Relaxed crystal structures

Ge2Se5 (I4/mcm), relaxed in r2SCAN+rVV10:
{"group": "I4/mcm", "cell": {"a": 7.245, "c": 13.375}, "sites": [["Ge", "4a", 0, 0, 0.25], ["Ge", "4b", 0, 0.5, 0.25], ["Se", "4d", 0, 0.5, 0], ["Se", "16l", 0.1818, 0.6818, 0.1406]]}

Ge2Se5 (P21/c), relaxed in r2SCAN+rVV10:
{"group": "P2_1/c", "cell": {"a": 7.054, "b": 18.822, "c": 7.129, "beta": 120.53}, "sites": [["Ge", "4e", 0.9959, 0.2666, 0.7897], ["Ge", "4e", 0.8524, 0.0931, 0.8969], ["Se", "4e", 0.2438, 0.2557, 0.1679], ["Se", "4e", 0.8629, 0.1156, 0.2296], ["Se", "4e", 0.6957, 0.1848, 0.6334], ["Se", "4e", 0.1902, 0.0682, 0.9086], ["Se", "4e", 0.6082, 0.9936, 0.7592]]}

Ge2Se5 (C2221), relaxed in r2SCAN+rVV10:
{"group": "C222_1", "cell": {"a": 5.659, "b": 48.687, "c": 5.674}, "sites": [["Ge", "4b", 0, 0.0254, 0.25], ["Ge", "4b", 0, 0.5763, 0.25], ["Ge", "4b", 0, 0.373, 0.25], ["Ge", "4b", 0, 0.8216, 0.25], ["Se", "4a", 0.2542, 0, 0], ["Se", "8c", 0.2501, 0.0508, 0.5038], ["Se", "8c", 0.7545, 0.1016, 0.4999], ["Se", "8c", 0.2525, 0.1528, 0.4977], ["Se", "8c", 0.2491, 0.202, 0.0215], ["Se", "4b", 0, 0.2299, 0.25]]}

Ge2Se5 (C2), relaxed in r2SCAN+rVV10:
{"group": "C2", "cell": {"a": 112.272, "b": 5.824, "c": 5.808, "beta": 92.32}, "sites": [["Ge", "4c", 0.0107, 0.0004, 0.7583], ["Ge", "4c", 0.0321, 0.5004, 0.7749], ["Ge", "4c", 0.0535, 0.5002, 0.2916], ["Ge", "4c", 0.0748, 0.0002, 0.3082], ["Ge", "4c", 0.0962, 0.0002, 0.8249], ["Ge", "4c", 0.1176, 0.5002, 0.8416], ["Ge", "4c", 0.139, 0.5, 0.3585], ["Ge", "4c", 0.1603, 0.0001, 0.3755], ["Ge", "4c", 0.1817, 0.0029, 0.8922], ["Ge", "4c", 0.2033, 0.5077, 0.8876], ["Se", "2a", 0, 0.2465, 0], ["Se", "2b", 0, 0.7542, 0.5], ["Se", "4c", 0.0214, 0.7506, 0.0133], ["Se", "4c", 0.0214, 0.2505, 0.5199], ["Se", "4c", 0.0427, 0.2541, 0.0334], ["Se", "4c", 0.0428, 0.7465, 0.5334], ["Se", "4c", 0.0641, 0.7503, 0.0532], ["Se", "4c", 0.0641, 0.2503, 0.5466], ["Se", "4c", 0.0855, 0.2464, 0.0666], ["Se", "4c", 0.0855, 0.754, 0.5665], ["Se", "4c", 0.1069, 0.7504, 0.08], ["Se", "4c", 0.1069, 0.2503, 0.5865], ["Se", "4c", 0.1282, 0.2539, 0.1001], ["Se", "4c", 0.1283, 0.7464, 0.6002], ["Se", "4c", 0.1496, 0.75, 0.1204], ["Se", "4c", 0.1496, 0.2503, 0.6137], ["Se", "4c", 0.1709, 0.247, 0.1334], ["Se", "4c", 0.1711, 0.755, 0.6338], ["Se", "4c", 0.1923, 0.7413, 0.1403], ["Se", "4c", 0.192, 0.2521, 0.6455], ["Se", "4c", 0.2126, 0.2309, 0.1386], ["Se", "4c", 0.2134, 0.7367, 0.6173], ["Se", "4c", 0.2292, 0.3565, 0.3769], ["Se", "4c", 0.2428, 0.0482, 0.3877], ["Se", "4c", 0.2291, 0.8403, 0.8803], ["Se", "4c", 0.243, 0.5378, 0.9086]]}

Ge2Se5 (C2), relaxed in r2SCAN+rVV10:
{"group": "C2", "cell": {"a": 10.856, "b": 5.731, "c": 7.558, "beta": 126.93}, "sites": [["Ge", "4c", 0.1153, 0, 0.8966], ["Se", "2a", 0, 0.7402, 0], ["Se", "4c", 0.2715, 0.241, 0.2153], ["Se", "4c", 0.935, 0.232, 0.5806]]}

Ge2Se5 (C2/c), relaxed in r2SCAN+rVV10:
{"group": "C2/c", "cell": {"a": 15.971, "b": 7.157, "c": 7.147, "beta": 102.73}, "sites": [["Ge", "8f", 0.1171, 0.9434, 0.2975], ["Se", "8f", 0.2139, 0.9927, 0.0928], ["Se", "8f", 0.0716, 0.6326, 0.3346], ["Se", "4e", 0, 0.1526, 0.25]]}

Ge2Se5 (P41212), relaxed in r2SCAN+rVV10:
{"group": "P4_12_12", "cell": {"a": 6.198, "c": 21.772}, "sites": [["Ge", "8b", 0.247, 0.4091, 0.0723], ["Se", "8b", 0.4669, 0.1899, 0.137], ["Se", "8b", 0.9715, 0.2209, 0.0197], ["Se", "4a", 0.5192, 0.5192, 0]]}

Ge2Se5 (I41/acd), relaxed in r2SCAN+rVV10:
{"group": "I4_1/acd", "origin": 1, "cell": {"a": 13.562, "c": 18.346}, "sites": [["Ge", "32g", 0.0933, 0.0966, 0.0697], ["Se", "32g", 0.1702, 0.2119, 0.1493], ["Se", "32g", 0.207, -0.0099, 0.0106], ["Se", "16d", 0, 0, 0.1514]]}

Ge2Se5 (C2221), relaxed in r2SCAN+rVV10:
{"group": "C222_1", "cell": {"a": 15.131, "b": 18.289, "c": 5.592}, "sites": [["Ge", "4b", 0, 0.1736, 0.25], ["Ge", "4b", 0, 0.6956, 0.25], ["Ge", "8c", 0.6918, 0.0676, 0.2453], ["Se", "8c", 0.9122, 0.0934, 0.4828], ["Se", "8c", 0.0994, 0.2388, 0.5022], ["Se", "8c", 0.0939, 0.3693, 0.0131], ["Se", "8c", 0.7759, 0.1539, 0.4755], ["Se", "4a", 0.7925, 0, 0], ["Se", "4a", 0.4028, 0, 0]]}

Ge2Se5 (P2/c), relaxed in r2SCAN+rVV10:
{"group": "P2/c", "cell": {"a": 7.358, "b": 5.467, "c": 11.991, "beta": 122.92}, "sites": [["Ge", "4g", 0.115, 0.0011, 0.1506], ["Se", "4g", 0.8108, 0.2338, 0.9851], ["Se", "2e", 0, 0.7196, 0.25], ["Se", "4g", 0.4073, 0.2663, 0.3035]]}

Ge2Se5 (C2/c), relaxed in r2SCAN+rVV10:
{"group": "C2/c", "cell": {"a": 10.844, "b": 5.773, "c": 15.109, "beta": 127.2}, "sites": [["Ge", "8f", 0.116, 0.7903, 0.1989], ["Se", "4e", 0, 0.5341, 0.25], ["Se", "8f", 0.2796, 0.0237, 0.36], ["Se", "8f", 0.9305, 0.0097, 0.0387]]}

Ge2Se5 (I41cd), relaxed in r2SCAN+rVV10:
{"group": "I4_1cd", "cell": {"a": 17.38, "c": 10.21}, "sites": [["Ge", "16b", 0.0557, 0.1113, 0], ["Ge", "16b", 0.1444, 0.2465, 0.2183], ["Se", "16b", 0.0069, 0.3906, 0.8295], ["Se", "16b", 0.019, 0.2017, 0.1659], ["Se", "16b", 0.0651, 0.0812, 0.4007], ["Se", "16b", 0.1403, 0.1761, 0.8512], ["Se", "16b", 0.1468, 0.2639, 0.4487]]}
